Relaxed structures: Pm-3m SrTiO3(100) on P4/nmm SrTiN2(001)

5 cells of SrTiO3(100) on 5 of SrTiN2(001), with [01-2] along [120]; the film is strained by −0.6% and −0.6% in the plane and +0.6% along its normal. The learned potential PET-MAD placed the film on the substrate, for up to three pairs of terminations. DFT then relaxed up to 6 Å on each side of the interface, with the rest of the substrate held and the rest of the film rigid, and the same atoms of each slab alone.

The interface (60 N, 75 O, 55 Sr and 55 Ti atoms), relaxed in r2SCAN+rVV10:
245
Lattice="3.877 7.7541 0 -7.7541 3.877 0 0 0 56" pbc="T T F"
Sr -3.87 1.942 7.567
Sr 0.007 1.942 7.567
Sr -3.87 5.819 7.567
Sr 0.007 5.819 7.567
Sr -3.87 9.696 7.567
N -5.812 3.877 7.724
N -1.935 3.877 7.724
N -5.812 7.754 7.724
N -1.935 7.754 7.724
N 1.942 7.754 7.724
Ti -5.814 3.88 9.539
Ti -1.937 3.88 9.539
Ti 1.94 3.88 9.539
Ti -1.937 7.757 9.539
Ti 1.941 7.757 9.539
N -0.002 0.002 10.199
N -1.942 1.941 10.201
N -3.879 3.879 10.199
N -0.002 3.879 10.199
N -5.819 5.818 10.201
N -1.942 5.818 10.201
N 1.935 5.818 10.201
N -3.879 7.756 10.199
N -0.002 7.756 10.199
N -1.942 9.695 10.201
Ti -3.877 1.94 10.857
Ti 0 1.94 10.857
Ti -3.877 5.817 10.857
Ti 0 5.817 10.857
Ti -3.877 9.694 10.857
N -3.877 1.939 12.685
N 0 1.938 12.685
N -3.877 5.816 12.685
N 0 5.816 12.685
N -3.877 9.693 12.685
Sr -5.816 3.877 12.791
Sr -1.939 3.877 12.791
Sr 1.939 3.877 12.791
Sr -1.939 7.754 12.791
Sr 1.938 7.754 12.791
Sr -3.877 1.939 15.281
Sr 0 1.938 15.281
Sr -3.877 5.816 15.281
Sr 0 5.816 15.281
Sr -3.877 9.693 15.281
N -5.816 3.877 15.388
N -1.939 3.877 15.388
N 1.939 3.877 15.388
N -1.939 7.754 15.388
N 1.938 7.754 15.388
Ti -5.816 3.877 17.216
Ti -1.939 3.877 17.216
Ti 1.939 3.877 17.216
Ti -1.939 7.754 17.216
Ti 1.938 7.754 17.216
N 0 0 17.883
N -1.939 1.938 17.883
N -3.877 3.877 17.883
N 0 3.877 17.883
N -5.816 5.816 17.883
N -1.939 5.816 17.883
N 1.939 5.816 17.883
N -3.877 7.754 17.883
N 0 7.754 17.883
N -1.939 9.693 17.883
Ti -3.877 1.939 18.549
Ti 0 1.938 18.549
Ti -3.877 5.816 18.549
Ti 0 5.816 18.549
Ti -3.877 9.693 18.549
N -3.877 1.939 20.377
N 0 1.938 20.377
N -3.877 5.816 20.377
N 0 5.816 20.377
N -3.877 9.693 20.377
Sr -5.816 3.877 20.484
Sr -1.939 3.877 20.484
Sr 1.939 3.877 20.484
Sr -1.939 7.754 20.484
Sr 1.938 7.754 20.484
Sr -3.877 1.939 22.973
Sr 0 1.938 22.973
Sr -3.877 5.816 22.973
Sr 0 5.816 22.973
Sr -3.877 9.693 22.973
N -5.816 3.877 23.08
N -1.939 3.877 23.08
N 1.939 3.877 23.08
N -1.939 7.754 23.08
N 1.938 7.754 23.08
Ti -5.818 3.875 24.915
Ti -1.94 3.88 24.909
Ti -5.814 7.753 24.878
Ti -1.935 7.753 24.911
Ti 1.941 7.756 24.905
N -0.011 3.865 25.452
N -5.797 5.803 25.461
N -1.942 5.82 25.523
N 1.931 5.827 25.462
N -3.863 7.768 25.471
N -3.876 11.625 25.525
N -1.969 1.937 25.67
N -3.874 3.849 25.694
N 0.001 7.788 25.692
N -1.908 9.694 25.719
Ti 0.058 1.961 26.208
Ti 0.024 5.754 26.205
Ti -3.898 5.874 26.224
Ti -3.94 9.668 26.222
Ti -3.866 1.948 26.296
N 0.176 1.89 27.978
N -0.041 5.634 27.977
N -3.816 6.012 28.005
N -4.082 9.746 28.007
Sr -1.762 7.621 28.139
Sr 2.067 7.893 28.129
Sr -5.995 3.684 28.205
Sr -2.098 4.053 28.205
N -3.839 1.924 28.342
Sr -5.802 7.742 28.617
Ti 0.068 9.649 30.21
O -2.146 3.083 30.594
O -4.943 3.486 30.589
O 1.335 8.026 30.569
O -1.475 8.441 30.568
O -7.6 3.805 30.69
O -1.817 5.754 30.694
O 0.553 2.699 30.946
Ti -0.627 4.268 30.949
O 0.968 5.323 30.88
Ti 2.531 6.497 30.914
O -4.158 8.782 30.926
Ti -6.142 5.021 30.992
O -4.572 6.15 31.015
Ti -3.028 7.224 30.966
Sr -0.207 7.045 32.549
Sr -1.181 1.524 32.565
Sr -3.398 4.46 32.617
Sr -2.477 9.967 32.598
O 2.496 6.647 32.73
O -0.763 4.262 32.751
O -6.142 4.819 32.776
O -2.81 7.273 32.76
Sr -5.698 7.716 32.804
O 0.114 9.626 32.76
Ti 0.121 9.627 34.644
O 0.52 2.657 34.673
O -2.184 3.036 34.713
O -4.909 3.437 34.732
O 0.911 5.363 34.675
O -4.531 6.141 34.655
Ti 2.46 6.555 34.745
O 1.296 8.067 34.715
O -1.431 8.463 34.739
O -4.136 8.845 34.661
Ti -0.671 4.212 34.753
Ti -6.088 4.959 34.758
O -1.817 5.745 34.793
Ti -2.952 7.296 34.751
O -3.749 11.561 34.796
Sr -1.036 1.487 36.67
O -3.75 1.874 36.67
O -0.648 4.201 36.67
Sr -3.362 4.588 36.67
O -6.076 4.976 36.67
O 2.454 6.527 36.67
Sr -0.26 6.915 36.67
O -2.974 7.302 36.67
Sr -5.688 7.69 36.67
Sr -2.587 10.016 36.67
Ti -3.75 1.874 38.633
O 0.515 2.65 38.633
O -2.199 3.038 38.633
O -4.913 3.425 38.633
O -7.627 3.813 38.633
Ti -0.648 4.201 38.633
Ti -6.076 4.976 38.633
O 0.903 5.364 38.633
O -1.811 5.751 38.633
O -4.525 6.139 38.633
Ti 2.454 6.527 38.633
Ti -2.974 7.302 38.633
O 1.291 8.078 38.633
O -1.423 8.465 38.633
O -4.137 8.853 38.633
Sr -1.036 1.487 40.596
O -3.75 1.874 40.596
O -0.648 4.201 40.596
Sr -3.362 4.588 40.596
O -6.076 4.976 40.596
O 2.454 6.527 40.596
Sr -0.26 6.915 40.596
O -2.974 7.302 40.596
Sr -5.688 7.69 40.596
Sr -2.587 10.016 40.596
Ti -3.75 1.874 42.559
O 0.515 2.65 42.559
O -2.199 3.038 42.559
O -4.913 3.425 42.559
O -7.627 3.813 42.559
Ti -0.648 4.201 42.559
Ti -6.076 4.976 42.559
O 0.903 5.364 42.559
O -1.811 5.751 42.559
O -4.525 6.139 42.559
Ti 2.454 6.527 42.559
Ti -2.974 7.302 42.559
O 1.291 8.078 42.559
O -1.423 8.465 42.559
O -4.137 8.853 42.559
Sr -1.03 1.49 44.463
O -0.649 4.197 44.501
Sr -3.357 4.592 44.463
O -6.077 4.973 44.501
O 2.452 6.524 44.501
Sr -0.255 6.918 44.463
O -2.976 7.299 44.501
Sr -5.683 7.693 44.463
O 0.126 9.625 44.501
Sr -2.581 10.02 44.463
Ti -3.742 1.879 46.518
O 0.513 2.647 46.474
O -2.2 3.035 46.474
O -4.915 3.422 46.474
Ti -0.64 4.206 46.518
Ti -6.068 4.981 46.518
O 0.902 5.361 46.474
O -1.813 5.748 46.474
O -4.526 6.136 46.474
Ti 2.462 6.532 46.518
Ti -2.966 7.307 46.518
O 1.289 8.075 46.474
O -1.424 8.463 46.474
O -4.139 8.85 46.474
O -3.75 11.564 46.474
Sr -1.027 1.492 48.228
Sr -3.353 4.594 48.228
Sr -0.252 6.92 48.228
Sr -5.68 7.696 48.228
Sr -2.578 10.022 48.228
O -0.651 4.195 48.429
O -6.079 4.971 48.429
O 2.451 6.521 48.429
O -2.977 7.297 48.429
O 0.124 9.623 48.429

The strained slab of Pm-3m SrTiO3(100) alone (75 O, 25 Sr and 25 Ti atoms), relaxed in r2SCAN+rVV10:
125
Lattice="3.877 7.7541 0 -7.7541 3.877 0 0 0 30.72" pbc="T T F"
O 0.564 2.641 6.565
O -2.151 3.03 6.563
O -4.864 3.416 6.565
O -7.579 3.805 6.563
Ti -0.699 4.21 6.648
Ti -6.127 4.985 6.649
O 0.951 5.356 6.564
O -1.763 5.743 6.565
O -4.477 6.131 6.564
Ti 2.403 6.536 6.649
Ti -3.026 7.311 6.648
O 1.339 8.069 6.565
O -1.375 8.458 6.564
O -4.089 8.844 6.565
Ti 0.076 9.638 6.648
Sr -1.05 1.489 8.389
Sr -3.376 4.59 8.39
Sr -0.274 6.917 8.389
Sr -5.702 7.692 8.39
Sr -2.6 10.018 8.389
O -3.733 1.872 8.496
O -0.632 4.198 8.496
O -6.06 4.973 8.496
O 2.47 6.524 8.496
O -2.958 7.3 8.496
O 0.526 2.65 10.46
O -2.188 3.035 10.46
O -4.902 3.426 10.46
O -7.616 3.811 10.46
Ti -0.657 4.201 10.472
Ti -6.085 4.976 10.472
O 0.914 5.361 10.46
O -1.8 5.752 10.461
O -4.514 6.137 10.46
Ti 2.445 6.527 10.472
Ti -2.983 7.302 10.472
O 1.301 8.078 10.46
O -1.413 8.463 10.46
O -4.126 8.854 10.46
Ti 0.118 9.628 10.473
Sr -1.032 1.486 12.406
O -3.746 1.874 12.406
O -0.644 4.2 12.406
Sr -3.358 4.588 12.406
O -6.072 4.976 12.406
O 2.457 6.526 12.406
Sr -0.257 6.914 12.406
O -2.971 7.302 12.406
Sr -5.685 7.689 12.406
Sr -2.583 10.016 12.406
Ti -3.746 1.874 14.369
O 0.519 2.649 14.369
O -2.195 3.037 14.369
O -4.909 3.425 14.369
O -7.623 3.812 14.369
Ti -0.644 4.2 14.369
Ti -6.072 4.976 14.369
O 0.906 5.363 14.369
O -1.808 5.751 14.369
O -4.522 6.139 14.369
Ti 2.457 6.526 14.369
Ti -2.971 7.302 14.369
O 1.294 8.077 14.369
O -1.42 8.465 14.369
O -4.134 8.852 14.369
Sr -1.032 1.486 16.331
O -3.746 1.874 16.331
O -0.644 4.2 16.331
Sr -3.358 4.588 16.331
O -6.072 4.976 16.331
O 2.457 6.526 16.331
Sr -0.257 6.914 16.331
O -2.971 7.302 16.331
Sr -5.685 7.689 16.331
Sr -2.583 10.016 16.331
Ti -3.746 1.874 18.294
O 0.519 2.649 18.294
O -2.195 3.037 18.294
O -4.909 3.425 18.294
O -7.623 3.812 18.294
Ti -0.644 4.2 18.294
Ti -6.072 4.976 18.294
O 0.906 5.363 18.294
O -1.808 5.751 18.294
O -4.522 6.139 18.294
Ti 2.457 6.526 18.294
Ti -2.971 7.302 18.294
O 1.294 8.077 18.294
O -1.42 8.465 18.294
O -4.134 8.852 18.294
Sr -1.027 1.49 20.198
O -0.646 4.197 20.237
Sr -3.353 4.591 20.198
O -6.074 4.972 20.237
O 2.456 6.523 20.237
Sr -0.251 6.917 20.198
O -2.972 7.299 20.237
Sr -5.679 7.693 20.198
O 0.13 9.625 20.237
Sr -2.578 10.019 20.198
O 0.517 2.646 22.21
O -2.196 3.034 22.21
O -4.911 3.422 22.21
O 0.906 5.36 22.21
O -1.809 5.748 22.21
O -4.522 6.136 22.21
O 1.292 8.074 22.21
O -1.42 8.462 22.21
O -4.136 8.85 22.21
O -3.747 11.564 22.21
Ti -3.738 1.879 22.253
Ti -0.636 4.205 22.253
Ti -6.064 4.981 22.253
Ti 2.465 6.531 22.253
Ti -2.963 7.307 22.253
Sr -1.024 1.492 23.963
Sr -3.35 4.593 23.963
Sr -0.248 6.92 23.963
Sr -5.676 7.695 23.963
Sr -2.574 10.021 23.963
O -0.648 4.195 24.164
O -6.075 4.97 24.164
O 2.454 6.521 24.164
O -2.974 7.296 24.164
O 0.128 9.623 24.164

The interface (60 N, 75 O, 55 Sr and 55 Ti atoms), relaxed in r2SCAN+rVV10:
245
Lattice="3.877 7.7541 0 -7.7541 3.877 0 0 0 56" pbc="T T F"
Sr -3.87 1.942 7.603
Sr 0.007 1.942 7.603
Sr -3.87 5.819 7.603
Sr 0.007 5.819 7.603
Sr -3.87 9.696 7.603
N -5.812 3.877 7.76
N -1.935 3.877 7.76
N -5.812 7.754 7.76
N -1.935 7.754 7.76
N 1.942 7.754 7.76
Ti -5.814 3.88 9.575
Ti -1.937 3.88 9.575
Ti 1.94 3.88 9.575
Ti -1.937 7.757 9.575
Ti 1.941 7.757 9.575
N -0.002 0.002 10.235
N -1.942 1.941 10.237
N -3.879 3.879 10.235
N -0.002 3.879 10.235
N -5.819 5.818 10.237
N -1.942 5.818 10.237
N 1.935 5.818 10.237
N -3.879 7.756 10.235
N -0.002 7.756 10.235
N -1.942 9.695 10.237
Ti -3.877 1.94 10.893
Ti 0 1.94 10.893
Ti -3.877 5.817 10.893
Ti 0 5.817 10.893
Ti -3.877 9.694 10.893
N -3.877 1.939 12.721
N 0 1.938 12.721
N -3.877 5.816 12.721
N 0 5.816 12.721
N -3.877 9.693 12.721
Sr -5.816 3.877 12.827
Sr -1.939 3.877 12.827
Sr 1.939 3.877 12.827
Sr -1.939 7.754 12.827
Sr 1.938 7.754 12.827
Sr -3.877 1.939 15.317
Sr 0 1.938 15.317
Sr -3.877 5.816 15.317
Sr 0 5.816 15.317
Sr -3.877 9.693 15.317
N -5.816 3.877 15.424
N -1.939 3.877 15.424
N 1.939 3.877 15.424
N -1.939 7.754 15.424
N 1.938 7.754 15.424
Ti -5.816 3.877 17.252
Ti -1.939 3.877 17.252
Ti 1.939 3.877 17.252
Ti -1.939 7.754 17.252
Ti 1.938 7.754 17.252
N 0 0 17.918
N -1.939 1.938 17.918
N -3.877 3.877 17.918
N 0 3.877 17.918
N -5.816 5.816 17.918
N -1.939 5.816 17.918
N 1.939 5.816 17.918
N -3.877 7.754 17.918
N 0 7.754 17.918
N -1.939 9.693 17.918
Ti -3.877 1.939 18.585
Ti 0 1.938 18.585
Ti -3.877 5.816 18.585
Ti 0 5.816 18.585
Ti -3.877 9.693 18.585
N -3.877 1.939 20.413
N 0 1.938 20.413
N -3.877 5.816 20.413
N 0 5.816 20.413
N -3.877 9.693 20.413
Sr -5.816 3.877 20.52
Sr -1.939 3.877 20.52
Sr 1.939 3.877 20.52
Sr -1.939 7.754 20.52
Sr 1.938 7.754 20.52
Sr -3.877 1.939 23.009
Sr 0 1.938 23.009
Sr -3.877 5.816 23.009
Sr 0 5.816 23.009
Sr -3.877 9.693 23.009
N -5.816 3.877 23.116
N -1.939 3.877 23.116
N 1.939 3.877 23.116
N -1.939 7.754 23.116
N 1.938 7.754 23.116
Ti -5.809 3.878 24.944
Ti -1.939 3.872 24.944
Ti 1.939 3.878 24.913
Ti -1.938 7.761 24.944
Ti 1.933 7.756 24.945
N -0.001 3.863 25.533
N -5.799 5.817 25.531
N 1.922 5.818 25.535
N -3.876 7.772 25.53
N 0 0.003 25.588
N -1.938 5.816 25.588
N -1.937 1.933 25.684
N -3.87 3.88 25.681
N -0.007 7.754 25.683
N -1.939 9.702 25.678
Ti -3.878 1.94 26.296
Ti 0.064 1.948 26.261
Ti 0.007 5.756 26.262
Ti -3.883 5.88 26.261
Ti -3.936 9.688 26.261
N -3.878 1.942 28.146
N 0.2 1.868 28.064
N -0.074 5.619 28.065
N -3.804 6.015 28.062
N -4.07 9.768 28.062
Sr -5.94 3.594 28.189
Sr -2.224 4.002 28.181
Sr -1.644 7.626 28.193
Sr 2.067 8.048 28.181
Sr 1.94 3.887 28.267
O 1.93 3.903 30.738
O -1.304 1.397 30.785
O -3.309 4.54 30.786
O -0.577 7.133 30.782
O -2.587 10.294 30.784
Sr -3.883 1.96 30.899
Sr -0.667 4.438 30.972
Sr -6.357 5.186 30.969
Sr 2.44 6.505 30.987
Sr -3.228 7.269 30.979
Ti -1.221 1.557 32.692
O 0.359 2.755 32.682
Ti -3.476 4.635 32.686
O 0.78 5.473 32.683
O -4.674 6.21 32.678
Ti -0.427 7.055 32.696
O -4.253 8.931 32.68
Ti -2.678 10.138 32.689
O -0.008 0.028 32.766
O -2.318 3.103 32.808
O -5.023 3.533 32.805
Ti 1.926 3.904 32.755
O -1.947 5.843 32.766
O 1.132 8.148 32.801
O -1.577 8.58 32.8
O -1.155 1.564 34.717
O 1.932 3.903 34.67
Sr -0.816 4.298 34.743
O -3.484 4.698 34.718
Sr -6.215 5.04 34.742
Sr 2.324 6.649 34.745
O -0.41 6.99 34.715
Sr -3.084 7.39 34.744
O -2.738 10.121 34.717
Sr -3.886 1.972 34.753
O -0.008 0.028 36.657
Ti -1.171 1.579 36.657
O 0.379 2.742 36.657
O -2.335 3.13 36.657
O -5.048 3.518 36.657
Ti 1.93 3.905 36.657
Ti -3.498 4.681 36.657
O 0.767 5.456 36.657
O -1.947 5.844 36.657
O -4.661 6.232 36.657
Ti -0.396 7.007 36.657
O 1.155 8.17 36.657
O -1.559 8.558 36.657
O -4.273 8.946 36.657
Ti -2.722 10.109 36.657
O -1.171 1.579 38.62
Sr -3.885 1.967 38.62
O 1.93 3.905 38.62
Sr -0.784 4.293 38.62
O -3.498 4.681 38.62
Sr -6.212 5.069 38.62
Sr 2.318 6.619 38.62
O -0.396 7.007 38.62
Sr -3.11 7.395 38.62
O -2.722 10.109 38.62
O -0.008 0.028 40.583
Ti -1.171 1.579 40.583
O 0.379 2.742 40.583
O -2.335 3.13 40.583
O -5.048 3.518 40.583
Ti 1.93 3.905 40.583
Ti -3.498 4.681 40.583
O 0.767 5.456 40.583
O -1.947 5.844 40.583
O -4.661 6.232 40.583
Ti -0.396 7.007 40.583
O 1.155 8.17 40.583
O -1.559 8.558 40.583
O -4.273 8.946 40.583
Ti -2.722 10.109 40.583
O -1.171 1.579 42.546
Sr -3.885 1.967 42.546
O 1.93 3.905 42.546
Sr -0.784 4.293 42.546
O -3.498 4.681 42.546
Sr -6.212 5.069 42.546
Sr 2.318 6.619 42.546
O -0.396 7.007 42.546
Sr -3.11 7.395 42.546
O -2.722 10.109 42.546
O 0 0.02 44.492
Ti -1.187 1.592 44.475
O 0.391 2.73 44.493
O -2.327 3.122 44.492
O -5.037 3.506 44.493
Ti 1.915 3.918 44.475
Ti -3.513 4.694 44.475
O 0.775 5.448 44.492
O -1.936 5.832 44.493
O -4.653 6.223 44.492
Ti -0.412 7.02 44.475
O 1.166 8.158 44.493
O -1.551 8.55 44.492
O -4.262 8.933 44.493
Ti -2.738 10.122 44.475
O -1.159 1.574 46.449
O 1.943 3.9 46.449
O -3.485 4.676 46.449
O -0.384 7.002 46.449
O -2.71 10.103 46.449
Sr -3.903 1.973 46.546
Sr -0.801 4.299 46.546
Sr -6.229 5.075 46.546
Sr 2.3 6.625 46.546
Sr -3.127 7.401 46.546
Ti -1.227 1.582 48.295
Ti 1.874 3.908 48.295
Ti -3.553 4.684 48.295
Ti -0.452 7.01 48.295
Ti -2.778 10.112 48.295
O 0.427 2.74 48.394
O -2.288 3.126 48.388
O -5.001 3.515 48.394
O -7.716 3.902 48.388
O 0.813 5.452 48.388
O -1.899 5.841 48.394
O -4.615 6.228 48.388
O 1.202 8.168 48.394
O -1.513 8.554 48.388
O -4.225 8.943 48.394

The strained slab of Pm-3m SrTiO3(100) alone (75 O, 25 Sr and 25 Ti atoms), relaxed in r2SCAN+rVV10:
125
Lattice="3.877 7.7541 0 -7.7541 3.877 0 0 0 30.72" pbc="T T F"
O -1.169 1.581 6.553
O 1.932 3.908 6.553
O -3.496 4.683 6.553
O -0.394 7.009 6.553
O -2.72 10.111 6.553
Sr -3.884 1.972 6.756
Sr -0.782 4.298 6.756
Sr -6.21 5.074 6.756
Sr 2.32 6.625 6.756
Sr -3.108 7.4 6.756
O -0.007 0.031 8.51
Ti -1.17 1.584 8.467
O 0.381 2.745 8.51
O -2.333 3.133 8.51
O -5.046 3.52 8.51
Ti 1.931 3.91 8.467
Ti -3.496 4.686 8.467
O 0.769 5.459 8.51
O -1.945 5.847 8.51
O -4.659 6.234 8.51
Ti -0.395 7.012 8.467
O 1.157 8.173 8.51
O -1.558 8.561 8.51
O -4.271 8.948 8.51
Ti -2.721 10.114 8.467
O -1.17 1.582 10.477
Sr -3.883 1.972 10.52
O 1.932 3.908 10.477
Sr -0.781 4.299 10.52
O -3.496 4.684 10.477
Sr -6.209 5.074 10.52
Sr 2.321 6.625 10.52
O -0.394 7.01 10.477
Sr -3.107 7.4 10.52
O -2.721 10.112 10.477
O -0.007 0.032 12.426
Ti -1.17 1.583 12.426
O 0.381 2.746 12.426
O -2.333 3.134 12.426
O -5.047 3.522 12.426
Ti 1.932 3.909 12.426
Ti -3.496 4.685 12.426
O 0.769 5.46 12.426
O -1.945 5.848 12.426
O -4.659 6.236 12.426
Ti -0.394 7.011 12.426
O 1.157 8.174 12.426
O -1.557 8.562 12.426
O -4.271 8.95 12.426
Ti -2.72 10.113 12.426
O -1.17 1.583 14.389
Sr -3.884 1.971 14.389
O 1.932 3.909 14.389
Sr -0.782 4.297 14.389
O -3.496 4.685 14.389
Sr -6.21 5.072 14.389
Sr 2.32 6.623 14.389
O -0.394 7.011 14.389
Sr -3.108 7.399 14.389
O -2.72 10.113 14.389
O -0.007 0.032 16.352
Ti -1.17 1.583 16.352
O 0.381 2.746 16.352
O -2.333 3.134 16.352
O -5.047 3.522 16.352
Ti 1.932 3.909 16.352
Ti -3.496 4.685 16.352
O 0.769 5.46 16.352
O -1.945 5.848 16.352
O -4.659 6.236 16.352
Ti -0.394 7.011 16.352
O 1.157 8.174 16.352
O -1.557 8.562 16.352
O -4.271 8.95 16.352
Ti -2.72 10.113 16.352
O -1.17 1.583 18.315
Sr -3.884 1.971 18.315
O 1.932 3.909 18.315
Sr -0.782 4.297 18.315
O -3.496 4.685 18.315
Sr -6.21 5.072 18.315
Sr 2.32 6.623 18.315
O -0.394 7.011 18.315
Sr -3.108 7.399 18.315
O -2.72 10.113 18.315
Ti -1.185 1.596 20.244
Ti 1.916 3.922 20.244
Ti -3.512 4.698 20.244
Ti -0.41 7.024 20.244
Ti -2.736 10.126 20.244
O 0.001 0.024 20.26
O 0.392 2.734 20.262
O -2.325 3.126 20.26
O -5.036 3.51 20.262
O 0.777 5.452 20.26
O -1.934 5.836 20.262
O -4.651 6.227 20.26
O 1.168 8.162 20.262
O -1.55 8.554 20.26
O -4.26 8.937 20.262
O -1.157 1.578 22.218
O 1.944 3.904 22.218
O -3.484 4.679 22.218
O -0.382 7.006 22.218
O -2.708 10.107 22.218
Sr -3.901 1.977 22.315
Sr -0.8 4.303 22.315
Sr -6.227 5.079 22.315
Sr 2.302 6.629 22.315
Sr -3.126 7.405 22.315
Ti -1.226 1.586 24.064
Ti 1.876 3.912 24.064
Ti -3.552 4.688 24.064
Ti -0.45 7.014 24.064
Ti -2.776 10.116 24.064
O 0.429 2.744 24.163
O -2.287 3.13 24.157
O -4.999 3.519 24.163
O -7.715 3.905 24.157
O 0.815 5.456 24.157
O -1.897 5.845 24.163
O -4.613 6.232 24.157
O 1.204 8.172 24.163
O -1.511 8.558 24.157
O -4.224 8.947 24.163
